Relaxed structures: Sb(0001) on TaN-ended Ta2N(−12−11) (ε-Fe2N structure)

The metal film is strained to fit the substrate, and the learned potential PET-MAD placed it. DFT then relaxed the substrate's upper half and the film's two nearest planes, with the rest of the film rigid.

The strained film alone (42 Sb atoms), relaxed in r2SCAN+rVV10:
42
Lattice="7.2167 0 0 -2.8489 14.1494 0 0 0 30.9902" pbc="T T F"
Sb 5.447 7.671 15.839
Sb 1.944 9.697 15.85
Sb -1.549 11.735 15.84
Sb 1.507 1.617 15.907
Sb 5.223 3.626 15.898
Sb 1.729 5.648 15.874
Sb 2.164 13.745 15.888
Sb 3.063 7.64 17.435
Sb -0.447 9.656 17.431
Sb 3.286 11.669 17.445
Sb 6.341 1.568 17.504
Sb 2.84 3.601 17.497
Sb -0.653 5.628 17.461
Sb -0.225 13.684 17.478
Sb 4.012 1.404 20.147
Sb 0.512 3.425 20.147
Sb 4.229 5.446 20.147
Sb 0.729 7.468 20.147
Sb 4.446 9.489 20.147
Sb 0.946 11.51 20.147
Sb -2.554 13.532 20.147
Sb 1.606 1.404 21.657
Sb 5.323 3.425 21.657
Sb 1.823 5.446 21.657
Sb 5.54 7.468 21.657
Sb 2.04 9.489 21.657
Sb -1.459 11.51 21.657
Sb 2.257 13.532 21.657
Sb 6.418 1.404 23.928
Sb 2.918 3.425 23.928
Sb -0.582 5.446 23.928
Sb 3.135 7.468 23.928
Sb -0.365 9.489 23.928
Sb 3.352 11.51 23.928
Sb -0.148 13.532 23.928
Sb 4.012 1.404 25.439
Sb 0.512 3.425 25.439
Sb 4.229 5.446 25.439
Sb 0.729 7.468 25.439
Sb 4.446 9.489 25.439
Sb 0.946 11.51 25.439
Sb -2.554 13.532 25.439

The substrate's slab alone (24 N and 48 Ta atoms), relaxed in r2SCAN+rVV10:
72
Lattice="7.2167 0 0 -2.8489 14.1494 0 0 0 30.9902" pbc="T T F"
N 6.69 0.43 5.5
N 5.266 7.505 5.5
N -0.261 4.167 6.297
Ta -0.525 6.339 6.347
N 1.656 6.509 6.298
N -1.685 11.241 6.297
Ta -1.95 13.413 6.347
N 0.232 13.583 6.298
Ta 2.795 1.505 6.499
Ta 4.869 4.039 6.504
Ta 1.37 8.58 6.499
Ta 3.445 11.113 6.504
Ta -0.062 2.023 6.606
Ta 3.796 6.739 6.606
Ta -1.487 9.098 6.606
Ta 2.372 13.814 6.606
Ta 1.805 4.431 6.736
Ta 0.38 11.505 6.736
N 3.317 3.191 7.622
N 1.892 10.266 7.622
Ta 4.836 1.95 8.574
Ta -0.414 4.303 8.619
Ta 1.492 6.631 8.619
Ta 3.411 9.024 8.574
Ta -1.838 11.378 8.619
Ta 0.067 13.706 8.619
N -0.253 2.177 8.788
N 3.608 6.893 8.788
N -1.678 9.251 8.788
N 2.184 13.968 8.788
Ta 7.17 0.038 8.975
Ta 1.884 2.397 8.974
Ta 3.814 4.754 8.974
Ta 5.746 7.113 8.975
Ta 0.46 9.472 8.974
Ta 2.39 11.829 8.974
N 0.001 5.907 9.959
N -1.424 12.982 9.959
Ta -0.457 2.344 10.932
Ta 1.467 4.707 10.914
Ta 3.403 7.059 10.931
Ta -1.881 9.418 10.932
Ta 0.042 11.781 10.914
Ta 1.978 14.133 10.931
N 1.685 2.59 11.16
N 3.584 4.91 11.16
N 0.261 9.665 11.16
N 2.16 11.985 11.16
Ta 1.853 0.436 11.288
Ta 3.825 2.776 11.315
Ta 5.729 5.171 11.288
Ta 0.428 7.511 11.288
Ta 2.401 9.85 11.315
Ta 4.305 12.246 11.288
N 5.332 1.541 12.314
N 3.908 8.616 12.314
Ta 6.848 0.3 13.179
Ta 1.475 2.693 13.248
Ta 3.443 5.096 13.248
Ta 5.424 7.375 13.179
Ta 0.051 9.767 13.248
Ta 2.018 12.17 13.248
Ta 3.791 0.716 13.467
Ta 5.837 3.216 13.465
Ta 0.529 5.474 13.455
Ta 2.366 7.79 13.467
Ta 4.413 10.291 13.465
Ta -0.896 12.549 13.455
N 1.712 0.566 13.632
N 5.575 5.284 13.633
N 0.287 7.64 13.632
N 4.15 12.359 13.633

The strained film alone (42 Sb atoms), relaxed in r2SCAN+rVV10:
42
Lattice="7.2167 0 0 -2.8489 14.1494 0 0 0 30.9902" pbc="T T F"
Sb 1.114 1.71 15.061
Sb 4.831 3.732 15.06
Sb 1.331 5.753 15.061
Sb 5.048 7.774 15.06
Sb 1.548 9.796 15.06
Sb -1.952 11.817 15.06
Sb 1.765 13.838 15.06
Sb 5.945 1.668 16.653
Sb 2.445 3.69 16.653
Sb -1.055 5.711 16.653
Sb 2.662 7.732 16.653
Sb -0.838 9.754 16.653
Sb 2.879 11.775 16.653
Sb -0.621 13.796 16.653
Sb 3.643 1.46 19.473
Sb 0.143 3.482 19.473
Sb 3.86 5.503 19.473
Sb 0.36 7.524 19.473
Sb 4.077 9.546 19.473
Sb 0.577 11.567 19.473
Sb 4.294 13.588 19.473
Sb 1.238 1.46 20.983
Sb 4.955 3.482 20.983
Sb 1.455 5.503 20.983
Sb 5.172 7.524 20.983
Sb 1.672 9.546 20.983
Sb -1.828 11.567 20.983
Sb 1.889 13.588 20.983
Sb 6.049 1.46 23.254
Sb 2.549 3.482 23.254
Sb -0.951 5.503 23.254
Sb 2.766 7.524 23.254
Sb -0.734 9.546 23.254
Sb 2.983 11.567 23.254
Sb -0.517 13.588 23.254
Sb 3.643 1.46 24.765
Sb 0.143 3.482 24.765
Sb 3.86 5.503 24.765
Sb 0.36 7.524 24.765
Sb 4.077 9.546 24.765
Sb 0.577 11.567 24.765
Sb 4.294 13.588 24.765
